Relaxed structures from a DFT study of AlH3F adsorbed on Al/Rh-terminated RhAl(110)

They can include metastable forms and reference structures, such as a clean host or a free molecule. Learned potentials proposed many of the starting structures, and made any amorphous part.

A slab (Al33FH3Rh32), relaxed in rev-vdW-DF2 with the first 32 atoms held:
69
Lattice="10.3569 0 0 -3.4523 9.7646 0 0 0 22.5" pbc="T T F"
Rh 0.863 1.221 6
Al 3.452 1.221 6
Rh 6.042 1.221 6
Al 8.631 1.221 6
Al 0 3.662 6
Rh 2.589 3.662 6
Al 5.178 3.662 6
Rh 7.768 3.662 6
Rh -0.863 6.103 6
Al 1.726 6.103 6
Rh 4.315 6.103 6
Al 6.905 6.103 6
Al -1.726 8.544 6
Rh 0.863 8.544 6
Al 3.452 8.544 6
Rh 6.042 8.544 6
Al 0 0 8.114
Rh 2.589 0 8.114
Al 5.178 0 8.114
Rh 7.768 0 8.114
Rh -0.863 2.441 8.114
Al 1.726 2.441 8.114
Rh 4.315 2.441 8.114
Al 6.905 2.441 8.114
Al -1.726 4.882 8.114
Rh 0.863 4.882 8.114
Al 3.452 4.882 8.114
Rh 6.042 4.882 8.114
Rh -2.589 7.324 8.114
Al 0 7.324 8.114
Rh 2.589 7.324 8.114
Al 5.179 7.324 8.114
Rh 0.871 1.215 10.179
Rh 6.034 1.226 10.183
Al 8.626 1.219 10.228
Al 5.171 3.649 10.244
Al -0.002 3.663 10.239
Rh 2.597 3.656 10.179
Rh 7.746 3.688 10.219
Rh -0.895 6.114 10.219
Al 1.726 6.108 10.228
Rh 4.34 6.084 10.196
Rh 0.855 8.55 10.183
Al 3.45 8.546 10.238
Rh 6.068 8.528 10.196
Al -1.716 8.556 10.244
Al 3.451 1.221 10.256
Al 6.908 6.1 10.27
Rh 7.757 0.016 12.236
Rh 9.496 2.414 12.221
Rh 0.889 4.89 12.221
Rh 2.571 7.328 12.236
Rh 4.315 2.451 12.259
Rh -0.872 9.762 12.259
Al 5.179 0 12.435
Al 10.33 0.01 12.437
Al 1.719 2.446 12.417
Al 6.918 2.441 12.412
Al 3.434 4.905 12.437
Rh 5.997 4.891 12.391
Al 0.005 7.311 12.412
Al 5.117 7.367 12.385
Rh 7.745 7.363 12.391
Al -1.627 4.812 12.6
H 5.849 4.509 13.989
H -2.305 7.63 13.99
Al 7.021 6.02 14.436
F 8.507 4.97 14.491
H 6.496 6.391 15.877

A slab (Al33FH3Rh32), relaxed in rev-vdW-DF2 with the first 32 atoms held:
69
Lattice="10.3569 0 0 -3.4523 9.7646 0 0 0 22.5" pbc="T T F"
Rh 0.863 1.221 6
Al 3.452 1.221 6
Rh 6.042 1.221 6
Al 8.631 1.221 6
Al 0 3.662 6
Rh 2.589 3.662 6
Al 5.178 3.662 6
Rh 7.768 3.662 6
Rh -0.863 6.103 6
Al 1.726 6.103 6
Rh 4.315 6.103 6
Al 6.905 6.103 6
Al -1.726 8.544 6
Rh 0.863 8.544 6
Al 3.452 8.544 6
Rh 6.042 8.544 6
Al 0 0 8.114
Rh 2.589 0 8.114
Al 5.178 0 8.114
Rh 7.768 0 8.114
Rh -0.863 2.441 8.114
Al 1.726 2.441 8.114
Rh 4.315 2.441 8.114
Al 6.905 2.441 8.114
Al -1.726 4.882 8.114
Rh 0.863 4.882 8.114
Al 3.452 4.882 8.114
Rh 6.042 4.882 8.114
Rh -2.589 7.324 8.114
Al 0 7.324 8.114
Rh 2.589 7.324 8.114
Al 5.179 7.324 8.114
Rh 0.853 1.226 10.182
Al 3.45 1.222 10.239
Rh 6.066 1.206 10.199
Al 8.64 1.235 10.238
Rh 2.581 3.669 10.183
Al 5.174 3.66 10.23
Rh 7.775 3.657 10.18
Rh -0.855 6.098 10.18
Al 1.716 6.09 10.238
Rh 4.297 6.13 10.221
Al 6.908 6.101 10.236
Al -1.725 8.549 10.23
Rh 0.885 8.526 10.199
Rh 6.009 8.553 10.221
Al 0 3.662 10.257
Al 3.452 8.544 10.266
Rh 2.568 0.011 12.238
Rh 4.298 2.457 12.239
Rh 6.044 4.855 12.223
Rh -2.562 7.331 12.224
Rh 9.481 2.438 12.259
Rh 0.863 4.896 12.259
Al 5.113 0.047 12.411
Rh 7.731 0.059 12.378
Al 1.72 2.446 12.434
Al 6.869 2.458 12.447
Al 3.467 4.885 12.408
Al 8.627 4.886 12.413
Rh 2.522 7.34 12.378
Al -0.028 7.352 12.447
Al 6.907 9.751 12.407
Al 5.276 7.255 12.537
H 8.178 0.237 13.958
H 2.507 6.858 13.958
H 5.11 7.373 14.328
Al 3.698 8.372 14.341
F 3.21 8.72 15.892
